Relaxed structures from a DFT study of interstitial H in amorphous In-Ga-Zn oxide (In:Ga:Zn = 3:1:2)

They can include metastable forms and reference structures, such as a clean host or a free molecule. Learned potentials proposed many of the starting structures, and made any amorphous part.

A periodic cell (Ga12HIn36O96Zn24, charge +1), relaxed in HSE06:
169
Lattice="12.8884 0 0 0 12.8884 0 0 0 12.8884" pbc="T T T"
In 10.508 2.046 0.012
Ga 4.144 7.354 0.008
Zn 3.552 1.252 0.144
In 9.211 5.233 0.145
O 3.321 5.77 0.137
In 0.521 12.351 0.09
O 9.168 0.225 0.183
O 9.769 10.293 0.17
O 10.558 6.967 0.367
O 12.675 9.836 0.424
O 4.46 2.914 0.534
In 6.596 3.009 0.578
O 8.648 2.672 0.994
O 0.482 7.198 1.145
O 4.811 10.405 1.141
O 1.997 1.055 1.221
O 0.278 4.524 1.448
O 7.962 7.561 1.404
In 6.355 9.008 1.419
Zn 11.159 10.782 1.387
Ga 5.641 12.221 1.402
In 0.407 2.423 1.496
In 1.396 9.082 1.596
O 7.42 11.579 1.557
Ga 8.334 0.943 1.702
Zn 6.524 6.006 1.692
O 5.017 7.338 1.706
O 12.336 12.345 1.859
O 6.498 1.136 1.959
In 11.781 6.085 2.018
O 2.153 10.99 2.05
O 11.264 2.122 2.084
O 9.833 5.189 2.189
Zn 4.273 3.614 2.426
O 6.154 4.18 2.357
Zn 2.957 0.927 2.945
O 3.065 5.001 2.891
O 4.583 12.423 2.932
In 9.03 7.026 3.216
O 2.716 8.577 3.211
In 3.961 10.388 3.161
O 10.312 11.004 3.183
O 9.066 0.595 3.304
O 11.02 7.573 3.314
Zn 10.981 0.283 3.394
In 10.494 3.493 3.423
O 6.188 9.715 3.354
In 8.23 10.935 3.444
In 0.747 11.713 3.444
O 1.071 2.513 3.477
In 3.733 6.788 3.552
O 0.087 9.715 3.578
O 7.115 6.429 3.732
O 4.194 2.192 3.824
In 1.259 4.58 3.811
O 12.049 4.91 3.935
In 5.805 0.787 4.053
In 6.834 4.369 4.346
O 8.749 8.976 4.256
O 2.188 0.007 4.439
O 8.697 3.68 4.355
In 10.969 9.454 4.434
O 1.568 6.553 4.677
O 7.22 12.162 4.72
In 6.679 8.324 4.809
O 12.395 12.863 4.773
Zn 8.582 1.737 4.862
Zn 11.607 6.448 5.014
In 1.265 8.676 4.963
O 10.493 1.983 5.129
H 9.407 5.052 5.128
O 4.724 7.449 5.247
O 3.704 10.357 5.222
In 0.89 1.689 5.347
O 5.067 4.635 5.277
O 9.712 5.966 5.347
O 6.738 2.011 5.5
Zn 3.758 3.229 5.521
O 1.963 3.929 5.734
O 12.044 8.111 5.824
O 1.124 10.549 6.2
In 2.974 11.985 6.223
Zn 4.091 8.898 6.414
O 6.399 9.777 6.424
O 10.822 10.518 6.444
Ga 6.628 11.564 6.358
O 5.169 12.734 6.39
O 7.127 7.258 6.515
In 2.08 5.945 6.625
O 12.582 2.802 6.749
In 12.558 11.984 6.731
O 2.184 8.113 6.83
Ga 10.871 2.153 6.896
O 7.498 4.695 6.922
In 5.656 5.796 6.886
O 1.488 0.504 6.963
Ga 5.704 1.541 7.014
Zn 8.731 6.268 6.986
O 4.016 2.177 7.173
Zn 10.924 8.671 7.342
Zn 9.704 11.786 7.418
O 11.107 0.434 7.646
O 3.789 5.685 7.748
O 7.829 12.035 7.672
O 9.709 3.016 8.019
O 0.58 5.51 7.994
In 1.039 9.407 8.005
O 9.344 7.763 8.148
In 6.917 8.564 8.092
Ga 7.942 3.522 8.219
Ga 0.436 3.691 8.158
O 4.606 8.977 8.354
O 3.152 11.807 8.385
O 6.612 2.231 8.495
In 2.757 1.169 8.611
O 12.858 11.157 8.7
O 12.248 8.482 8.835
O 6.168 6.661 8.948
O 2.028 3.197 9.058
Zn 4.293 7.215 9.189
Ga 3.779 10.35 9.296
Zn 3.207 4.718 9.392
Zn 12.626 6.535 9.405
O 10.013 11.538 9.409
Zn 8.04 11.313 9.516
O 12.216 3.18 9.574
O 10.851 5.799 9.606
O 7.482 9.505 9.737
In 11.471 0.34 9.782
O 0.908 0.758 9.799
O 2.123 9.593 9.794
O 8.131 4.325 9.864
Ga 9.752 7.202 9.877
In 10.26 3.814 10.039
O 4.405 1.124 10.054
Ga 5.653 2.484 10.127
In 11.445 10.214 10.055
O 2.962 6.466 10.248
Zn 1.267 11.713 10.163
O 4.949 4.182 10.452
O 10.088 1.615 10.737
In 6.706 5.745 10.782
O 4.743 10.66 10.814
In 0.769 2.498 10.892
Zn 2.091 8.014 10.959
O 10.568 8.571 10.96
Zn 5.422 12.55 10.989
Zn 6.117 9.245 11.07
O 8.534 6.825 11.223
O 12.191 11.817 11.221
O 7.443 12.154 11.182
Zn 8.321 1.024 11.276
O 0.445 6.882 11.266
O 6.756 2.092 11.534
O 5.494 7.479 11.657
O 2.143 11.841 11.882
O 1.886 3.709 12.022
O 10.541 4.003 12.121
Zn 3.825 4.176 12.093
In 12.097 8.064 12.433
O 12.596 1.566 12.533
In 8.995 8.394 12.601
O 7.293 9.674 12.561
Zn 3.536 10.718 12.563
O 2.818 8.68 12.725
O 7.122 5.039 12.808
In 1.301 5.571 12.827
Ga 8.297 11.369 12.754
O 4.801 12.775 12.786

A periodic cell (Ga12HIn36O96Zn24, charge +1), relaxed in r2SCAN:
169
Lattice="12.8884 0 0 0 12.8884 0 0 0 12.8884" pbc="T T T"
In 1.309 5.568 0.004
Ga 4.17 7.359 0.037
O 9.139 0.178 0.116
O 3.34 5.772 0.063
Zn 3.501 1.22 0.156
O 9.77 10.266 0.188
In 0.582 12.265 0.188
In 9.252 5.13 0.27
O 10.561 6.894 0.405
O 4.449 2.872 0.53
O 12.674 9.866 0.477
In 6.612 2.996 0.627
O 8.799 2.614 0.977
O 4.814 10.412 1.141
O 1.922 1.049 1.202
O 0.48 7.198 1.201
Zn 11.142 10.822 1.408
Ga 5.642 12.223 1.398
In 0.285 2.419 1.54
O 0.247 4.514 1.487
O 7.976 7.565 1.474
In 6.387 9.037 1.475
O 7.417 11.55 1.557
Ga 8.364 0.893 1.684
Zn 6.564 6.007 1.73
O 5.057 7.337 1.712
In 1.397 9.073 1.657
O 12.299 12.459 1.911
O 6.538 1.144 1.952
O 2.113 11.039 2.018
H 10.308 2.551 2.053
In 11.784 6.062 2.107
O 6.099 4.202 2.334
O 9.836 5.18 2.32
Zn 4.238 3.636 2.388
O 11.159 2.352 2.505
O 3.022 5.036 2.767
O 4.568 12.446 2.924
Zn 2.857 1.02 2.955
O 9.104 0.364 3.245
O 2.811 8.561 3.175
In 3.966 10.406 3.162
O 10.404 10.936 3.211
In 9.058 7.009 3.325
O 11.061 7.608 3.356
O 6.16 9.774 3.406
Zn 11.005 0.438 3.505
O 1.1 2.477 3.458
In 8.317 11.005 3.471
In 0.726 11.758 3.479
In 3.797 6.726 3.622
O 0.195 9.718 3.631
O 4.149 2.232 3.811
O 8.384 3.179 3.809
In 1.3 4.583 3.809
O 7.111 6.391 3.775
In 5.748 0.831 4.045
In 10.292 3.892 4.107
O 12.152 4.991 4.057
O 8.748 9.001 4.306
In 6.838 4.302 4.381
O 2.204 0.023 4.476
In 11.054 9.443 4.483
O 1.734 6.573 4.707
O 12.387 0.062 4.824
Zn 8.46 1.49 4.803
In 6.705 8.345 4.811
O 7.255 12.23 4.779
In 1.48 8.757 5
O 4.971 4.72 5.142
Zn 11.641 6.52 5.125
O 9.823 5.761 5.209
O 3.551 10.273 5.226
O 10.282 2.03 5.263
O 4.759 7.478 5.327
In 0.938 1.764 5.409
Zn 3.773 3.255 5.549
O 6.641 1.985 5.566
O 1.933 3.865 5.745
O 12.127 8.156 5.915
O 1.107 10.587 6.268
In 2.944 11.974 6.274
Ga 6.621 11.549 6.385
O 5.113 12.655 6.448
O 7.222 7.223 6.474
Zn 4.187 8.949 6.502
O 6.362 9.757 6.463
O 10.825 10.525 6.484
O 7.433 4.612 6.742
In 2.075 5.964 6.678
O 12.507 2.823 6.759
In 5.632 5.844 6.804
Zn 8.807 6.158 6.752
In 12.54 12.012 6.769
O 2.231 8.132 6.917
O 1.448 0.518 7.02
Ga 10.814 2.133 6.986
Ga 5.637 1.479 7.064
O 3.958 2.153 7.175
Zn 10.915 8.667 7.381
Zn 9.68 11.746 7.455
O 11.059 0.417 7.676
O 3.803 5.586 7.729
O 7.812 12.03 7.706
O 9.649 3.089 8.009
O 0.527 5.519 7.995
In 1.005 9.404 8.044
Ga 7.856 3.53 8.144
O 9.335 7.711 8.101
In 7.045 8.482 8.093
Ga 0.384 3.7 8.176
O 4.632 8.977 8.425
O 6.577 2.206 8.516
O 3.106 11.802 8.454
In 2.717 1.173 8.662
O 12.821 11.194 8.768
O 6.168 6.63 8.896
O 12.224 8.484 8.896
O 1.98 3.206 9.089
Zn 4.324 7.199 9.227
Ga 3.755 10.327 9.338
Zn 3.2 4.703 9.396
Zn 12.649 6.547 9.454
Zn 8.02 11.27 9.527
O 9.992 11.501 9.45
O 12.156 3.145 9.575
O 10.865 5.815 9.599
In 11.509 0.282 9.779
O 8.059 4.352 9.782
O 7.524 9.454 9.762
O 0.879 0.755 9.871
Ga 9.732 7.198 9.861
O 2.086 9.602 9.855
In 10.192 3.864 9.975
O 4.388 1.125 10.08
O 2.874 6.479 10.135
In 11.435 10.197 10.147
Ga 5.643 2.485 10.159
Zn 1.283 11.694 10.201
O 4.929 4.183 10.461
O 9.984 1.556 10.569
In 6.702 5.73 10.783
In 0.719 2.525 10.932
O 4.736 10.627 10.852
Zn 2.091 7.994 10.988
O 10.554 8.53 11.006
Zn 5.361 12.519 10.983
Zn 8.233 0.951 11.148
Zn 6.116 9.208 11.053
O 8.501 6.832 11.189
O 7.373 12.103 11.173
O 0.441 6.87 11.314
O 12.184 11.818 11.314
O 6.783 2.121 11.552
O 5.447 7.445 11.588
O 2.19 11.857 11.896
O 1.866 3.683 12.089
O 10.524 3.971 12.058
Zn 3.811 4.131 12.1
In 12.088 8.053 12.496
O 12.482 1.598 12.595
In 10.419 1.946 12.614
In 8.989 8.332 12.631
O 7.281 9.631 12.556
Zn 3.531 10.669 12.575
O 2.822 8.673 12.744
Ga 8.277 11.315 12.738
O 7.173 5.008 12.829
O 4.819 12.81 12.79

A periodic cell (Ga12HIn36O96Zn24, charge +1), relaxed in HSE06:
169
Lattice="12.8884 0 0 0 12.8884 0 0 0 12.8884" pbc="T T T"
Ga 4.152 7.348 0.024
O 9.143 0.175 0.145
O 3.309 5.771 0.098
Zn 3.51 1.24 0.182
O 9.744 10.246 0.185
In 0.551 12.325 0.157
In 9.274 5.073 0.309
O 10.536 6.869 0.388
O 4.461 2.89 0.537
O 12.65 9.818 0.47
In 6.619 3.002 0.62
O 8.816 2.615 0.976
O 4.799 10.416 1.145
O 1.924 1.075 1.228
O 0.473 7.188 1.189
O 0.225 4.513 1.441
Zn 11.139 10.784 1.392
Ga 5.631 12.206 1.396
O 7.967 7.58 1.47
In 6.361 9.03 1.461
In 0.295 2.44 1.566
In 1.381 9.077 1.639
O 7.405 11.549 1.562
Ga 8.372 0.903 1.702
Zn 6.566 6.026 1.704
O 5.039 7.337 1.699
O 6.55 1.154 1.946
O 12.305 12.423 1.895
O 2.116 11.02 2.036
H 10.329 2.54 2.064
In 11.796 6.064 2.103
O 6.115 4.219 2.315
O 9.858 5.186 2.331
Zn 4.257 3.646 2.404
O 11.173 2.324 2.511
O 3.04 5.033 2.838
O 4.575 12.448 2.926
Zn 2.882 0.999 2.975
O 2.765 8.579 3.182
In 3.955 10.409 3.168
O 10.372 10.948 3.194
O 9.08 0.386 3.284
In 9.064 7.028 3.3
O 11.054 7.625 3.328
O 6.124 9.723 3.39
Zn 10.998 0.365 3.464
O 1.09 2.504 3.487
In 8.29 10.989 3.465
In 0.734 11.758 3.466
In 3.758 6.776 3.594
O 0.173 9.742 3.638
O 4.176 2.222 3.811
O 8.393 3.223 3.825
O 7.133 6.404 3.758
In 1.315 4.587 3.86
In 5.785 0.834 4.013
O 12.167 5.004 4.034
In 10.305 3.914 4.116
In 6.852 4.348 4.345
O 8.735 9.004 4.285
O 2.189 0.017 4.481
In 11.039 9.46 4.46
O 1.713 6.584 4.722
O 7.175 12.156 4.742
O 12.383 0.053 4.815
Zn 8.489 1.551 4.826
In 6.694 8.326 4.804
In 1.425 8.756 5.004
Zn 11.634 6.537 5.094
O 5.042 4.659 5.206
O 9.832 5.775 5.199
O 3.558 10.296 5.226
O 10.291 2.104 5.299
O 4.749 7.453 5.294
In 0.922 1.748 5.407
O 6.668 1.9 5.58
Zn 3.791 3.232 5.56
O 1.959 3.878 5.768
O 12.112 8.176 5.879
O 1.11 10.59 6.28
In 2.945 11.974 6.283
Ga 6.605 11.518 6.38
O 7.205 7.206 6.466
Zn 4.174 8.931 6.469
O 6.363 9.723 6.453
O 10.832 10.541 6.453
O 5.108 12.608 6.548
In 2.092 5.982 6.679
Zn 8.809 6.159 6.745
O 12.535 2.816 6.782
O 7.472 4.61 6.791
In 5.66 5.807 6.832
In 12.544 12.009 6.76
O 2.206 8.144 6.901
O 1.461 0.519 7.01
Ga 10.836 2.15 7.013
Ga 5.659 1.439 7.082
O 3.984 2.124 7.178
Zn 10.919 8.693 7.361
Zn 9.692 11.753 7.445
O 11.076 0.42 7.674
O 3.812 5.619 7.731
O 7.822 12.001 7.676
O 0.557 5.529 7.996
In 1.01 9.42 8.047
O 9.667 3.069 8.061
O 9.336 7.735 8.081
In 7.037 8.47 8.077
Ga 7.877 3.522 8.181
Ga 0.414 3.714 8.179
O 4.603 8.983 8.405
O 6.587 2.205 8.527
O 3.053 11.798 8.482
In 2.726 1.182 8.654
O 12.814 11.201 8.766
O 6.169 6.63 8.898
O 12.226 8.502 8.874
O 2 3.201 9.08
Zn 4.316 7.203 9.201
Ga 3.746 10.323 9.335
Zn 3.216 4.707 9.396
Zn 12.628 6.553 9.436
O 10.003 11.48 9.433
Zn 8.025 11.268 9.513
O 12.183 3.219 9.594
O 10.842 5.839 9.594
O 7.477 9.469 9.725
In 11.502 0.252 9.772
O 8.074 4.348 9.814
Ga 9.724 7.232 9.842
O 2.08 9.591 9.848
O 0.86 0.775 9.866
In 10.211 3.888 9.99
O 4.398 1.121 10.069
In 11.446 10.195 10.144
Ga 5.647 2.481 10.166
O 2.907 6.474 10.169
Zn 1.306 11.716 10.175
O 4.939 4.177 10.473
O 10.014 1.528 10.591
In 6.72 5.741 10.781
In 0.711 2.53 10.927
O 4.719 10.625 10.85
Zn 2.08 7.988 10.982
O 10.57 8.537 11
Zn 5.358 12.512 10.996
O 8.466 6.905 11.137
Zn 6.112 9.202 11.052
Zn 8.243 0.95 11.169
O 7.39 12.099 11.174
O 0.43 6.868 11.307
O 12.168 11.815 11.311
O 6.786 2.119 11.561
O 5.454 7.433 11.609
O 2.155 11.857 11.908
O 1.866 3.695 12.051
O 10.523 3.945 12.062
Zn 3.81 4.149 12.11
In 12.066 8.021 12.493
O 12.498 1.602 12.619
In 10.435 1.926 12.619
In 8.971 8.321 12.624
O 7.266 9.629 12.562
Zn 3.507 10.668 12.575
O 2.813 8.667 12.743
Ga 8.267 11.309 12.745
O 7.216 5.009 12.824
O 4.813 12.818 12.799
In 1.29 5.561 12.863

A periodic cell (Ga12HIn36O96Zn24, charge -1), relaxed in r2SCAN:
169
Lattice="12.8884 0 0 0 12.8884 0 0 0 12.8884" pbc="T T T"
In 10.494 2.053 0.015
Ga 4.291 7.472 0.007
Zn 3.489 1.336 0.179
In 9.162 5.106 0.227
O 9.822 10.373 0.196
In 0.652 12.38 0.163
O 9.048 0.374 0.338
O 10.544 6.888 0.4
O 4.398 3.026 0.53
In 6.506 3.055 0.527
O 12.663 9.67 0.466
In 1.67 5.37 0.56
O 8.613 2.884 0.824
O 4.756 10.626 1.152
O 1.957 1.031 1.257
O 0.056 4.391 1.349
O 0.553 7.068 1.255
O 7.936 7.637 1.437
In 6.379 9.197 1.399
Zn 11.26 10.733 1.386
Ga 5.654 12.332 1.445
In 0.253 2.341 1.623
In 1.41 9.005 1.646
O 7.341 11.394 1.609
Zn 6.541 6.049 1.698
O 4.929 7.147 1.805
O 12.382 12.381 1.893
O 6.571 1.177 2.044
Ga 8.431 1.407 1.969
In 11.758 5.991 2.054
O 2.1 10.976 2.062
O 11.088 2.177 2.253
O 6.1 4.213 2.296
O 9.778 5.154 2.276
Zn 4.23 3.694 2.466
O 2.791 5.046 2.54
Zn 2.874 1.034 3.018
O 4.57 12.494 2.999
O 9.156 0.316 3.244
In 9.054 7.01 3.238
O 2.797 8.498 3.215
In 3.941 10.418 3.16
O 10.524 10.916 3.208
Zn 11.084 0.377 3.334
O 11.052 7.55 3.329
O 5.987 9.675 3.376
In 8.439 11.112 3.425
O 1.122 2.471 3.49
In 0.738 11.696 3.524
O 8.324 2.884 3.614
In 3.835 6.648 3.645
O 7.154 6.347 3.736
O 0.212 9.65 3.668
O 4.119 2.303 3.843
In 10.296 3.672 3.811
In 5.732 0.923 4.05
In 1.315 4.542 4.009
O 12.149 4.907 3.976
O 8.74 9.054 4.194
In 6.917 4.242 4.284
In 11.074 9.382 4.477
O 2.204 12.883 4.512
In 6.733 8.352 4.737
O 12.377 0.036 4.819
O 7.343 12.267 4.824
Zn 8.468 1.303 4.904
O 4.971 4.795 4.878
O 1.906 6.456 4.871
In 1.527 8.714 5.013
O 9.79 5.571 5.096
Zn 11.561 6.391 5.091
O 3.54 10.279 5.236
O 10.215 2.047 5.274
In 0.969 1.708 5.435
O 4.795 7.489 5.379
O 6.64 1.99 5.593
Zn 3.802 3.469 5.794
O 1.881 3.685 5.834
O 12.082 8.033 5.875
O 1.092 10.564 6.29
In 2.948 11.96 6.315
O 7.343 7.232 6.364
O 6.429 9.747 6.413
Ga 6.692 11.54 6.408
Zn 4.292 9.023 6.505
O 10.843 10.483 6.509
O 5.152 12.589 6.512
O 7.431 4.562 6.61
Zn 8.859 6.104 6.645
In 5.67 5.882 6.654
O 12.489 2.75 6.766
In 12.534 11.994 6.793
O 2.294 8.217 6.93
Ga 10.8 2.1 6.981
In 2.166 6.124 6.977
O 1.435 0.467 7.066
Ga 5.627 1.429 7.069
O 3.937 2.055 7.173
O 3.893 5.038 7.357
Zn 10.973 8.624 7.385
Zn 9.726 11.695 7.536
O 11.065 0.396 7.727
O 7.859 12.002 7.753
O 0.415 5.5 7.875
O 9.636 3.014 8.045
In 7.144 8.459 8.021
Ga 7.867 3.537 8.068
Ga 0.405 3.68 8.121
O 9.368 7.668 8.076
In 1.072 9.438 8.119
O 4.714 9.06 8.42
O 6.591 2.215 8.46
O 3.069 11.778 8.506
In 2.691 1.164 8.705
O 6.171 6.587 8.677
O 12.866 11.192 8.819
O 12.262 8.482 8.881
O 1.986 3.224 9.091
Zn 3.356 4.638 9.203
O 2.761 6.52 9.396
Zn 12.649 6.492 9.425
Zn 4.472 7.322 9.35
Ga 3.797 10.334 9.39
O 10.042 11.492 9.526
O 12.189 3.172 9.566
O 10.854 5.777 9.597
Zn 8.055 11.294 9.628
O 8.082 4.397 9.687
O 7.536 9.466 9.692
In 11.519 0.311 9.88
O 0.893 0.801 9.946
Ga 9.753 7.181 9.855
O 2.179 9.516 9.908
In 10.207 3.808 10.011
O 4.411 1.097 10.056
Ga 5.659 2.452 10.085
In 11.496 10.18 10.209
Zn 1.325 11.725 10.223
O 4.947 4.168 10.335
In 6.736 5.735 10.658
O 10.073 1.589 10.754
Zn 2.178 7.732 10.911
O 4.794 10.65 10.895
In 0.72 2.632 10.976
O 10.603 8.496 11.01
Zn 6.194 9.185 11.056
Zn 5.393 12.529 11.076
O 0.517 6.786 11.198
O 8.485 6.886 11.159
O 5.342 7.343 11.16
O 7.446 12.197 11.238
Zn 8.301 1.057 11.364
O 12.251 11.798 11.359
O 6.8 2.227 11.476
Zn 3.842 4.162 11.948
O 2.264 11.876 11.902
O 10.535 4.006 12.075
O 1.984 3.583 12.216
In 12.196 7.845 12.437
O 3.347 5.962 12.453
O 7.411 9.719 12.469
O 12.556 1.575 12.588
In 9.06 8.403 12.629
Zn 3.494 10.555 12.563
O 7.069 5.11 12.748
O 2.766 8.642 12.715
O 4.975 0.215 12.835
H 5.293 8.747 12.84
Ga 8.332 11.453 12.847

A periodic cell (Ga12HIn36O96Zn24, charge -1), relaxed in HSE06:
169
Lattice="12.8884 0 0 0 12.8884 0 0 0 12.8884" pbc="T T T"
In 10.51 2.053 0.017
Ga 4.264 7.46 0.023
In 0.627 12.439 0.136
Zn 3.482 1.399 0.198
O 9.801 10.353 0.197
O 9.072 0.348 0.339
In 9.181 5.083 0.255
O 10.529 6.876 0.38
O 4.432 3.061 0.542
In 6.532 3.073 0.537
O 12.642 9.613 0.486
In 1.697 5.322 0.625
O 8.625 2.851 0.85
O 0.564 7.04 1.242
O 4.75 10.628 1.152
O 1.954 1.045 1.282
O 0.028 4.377 1.296
O 7.929 7.655 1.417
In 6.383 9.222 1.381
Zn 11.258 10.719 1.368
Ga 5.629 12.327 1.444
In 0.255 2.349 1.647
In 1.403 8.994 1.638
O 7.335 11.395 1.605
Zn 6.532 6.078 1.684
O 4.868 7.08 1.807
Ga 8.435 1.327 1.921
O 12.393 12.359 1.877
O 6.581 1.168 2.039
In 11.772 5.992 2.043
O 2.11 10.942 2.087
O 11.094 2.165 2.247
O 6.124 4.236 2.284
O 9.798 5.17 2.276
Zn 4.262 3.702 2.496
O 2.778 5.023 2.585
Zn 2.899 1.011 3.036
O 4.576 12.484 3.009
In 9.062 7.046 3.193
O 2.748 8.49 3.237
In 3.932 10.407 3.165
O 10.502 10.934 3.192
O 9.132 0.348 3.293
Zn 11.079 0.371 3.334
O 11.048 7.567 3.297
O 5.927 9.59 3.347
In 8.433 11.121 3.422
O 1.095 2.485 3.513
In 0.745 11.702 3.507
O 8.334 2.965 3.665
O 7.183 6.379 3.715
In 3.796 6.671 3.652
O 0.197 9.678 3.687
O 4.157 2.28 3.837
In 10.307 3.696 3.814
O 12.17 4.925 3.948
In 5.766 0.906 4.037
In 1.322 4.532 4.075
O 8.725 9.063 4.165
In 6.939 4.311 4.256
In 11.069 9.402 4.449
O 2.195 12.873 4.519
In 6.73 8.341 4.731
O 12.385 0.028 4.815
O 7.25 12.182 4.77
Zn 8.485 1.402 4.912
O 5.018 4.762 4.903
O 1.911 6.441 4.909
In 1.488 8.718 5.024
O 9.807 5.575 5.089
Zn 11.556 6.41 5.059
O 3.543 10.291 5.238
O 10.254 2.087 5.282
In 0.972 1.693 5.439
O 4.792 7.462 5.373
O 6.67 1.886 5.627
Zn 3.832 3.446 5.817
O 1.909 3.628 5.844
O 12.07 8.056 5.837
O 1.094 10.572 6.31
In 2.942 11.949 6.326
O 7.335 7.214 6.351
O 6.43 9.711 6.407
Ga 6.675 11.507 6.391
Zn 4.292 9.014 6.487
O 10.846 10.508 6.475
O 7.442 4.554 6.647
Zn 8.852 6.085 6.627
O 5.139 12.535 6.604
In 5.682 5.868 6.659
O 12.516 2.741 6.799
In 12.538 11.998 6.786
O 2.267 8.24 6.924
Ga 10.822 2.115 6.993
In 2.194 6.167 7.018
O 1.453 0.465 7.065
Ga 5.654 1.371 7.107
O 3.983 2.043 7.201
O 3.899 5.051 7.346
Zn 10.968 8.659 7.351
Zn 9.734 11.713 7.523
O 11.079 0.404 7.726
O 7.863 11.986 7.712
O 0.443 5.505 7.864
In 7.157 8.444 8.004
O 9.651 3.009 8.067
Ga 7.877 3.525 8.095
Ga 0.432 3.693 8.133
O 9.364 7.705 8.057
In 1.069 9.46 8.129
O 4.684 9.07 8.411
O 6.613 2.196 8.485
O 3.029 11.78 8.536
In 2.7 1.172 8.701
O 6.18 6.593 8.674
O 12.247 8.512 8.847
O 12.851 11.207 8.819
O 2.005 3.218 9.095
Zn 3.384 4.629 9.19
O 2.783 6.516 9.381
Zn 12.614 6.506 9.386
Zn 4.488 7.335 9.35
Ga 3.784 10.334 9.394
O 10.041 11.484 9.509
O 12.222 3.258 9.601
O 10.819 5.798 9.57
Zn 8.047 11.3 9.601
O 8.086 4.386 9.71
O 7.487 9.489 9.653
Ga 9.746 7.218 9.831
In 11.514 0.287 9.876
O 0.874 0.823 9.943
O 2.172 9.507 9.902
In 10.222 3.829 10.011
O 4.419 1.102 10.052
Ga 5.671 2.448 10.1
In 11.495 10.182 10.196
Zn 1.332 11.748 10.204
O 4.96 4.163 10.342
In 6.755 5.75 10.655
O 10.101 1.578 10.766
Zn 2.166 7.72 10.905
O 4.774 10.652 10.898
In 0.728 2.64 10.982
O 10.609 8.508 11
Zn 6.181 9.185 11.042
O 0.482 6.832 11.144
O 8.457 6.952 11.106
Zn 5.377 12.531 11.098
O 5.333 7.331 11.172
O 7.454 12.199 11.232
Zn 8.313 1.057 11.362
O 12.229 11.794 11.357
O 6.802 2.216 11.501
O 2.22 11.867 11.913
Zn 3.852 4.18 11.954
O 10.507 3.991 12.07
O 2.011 3.535 12.236
O 3.298 5.965 12.447
In 12.186 7.821 12.432
O 7.404 9.718 12.454
O 12.566 1.588 12.602
In 9.051 8.399 12.607
Zn 3.471 10.56 12.571
O 7.117 5.116 12.742
O 2.761 8.642 12.727
Ga 8.322 11.434 12.831
O 4.934 0.221 12.852
H 5.304 8.709 12.87
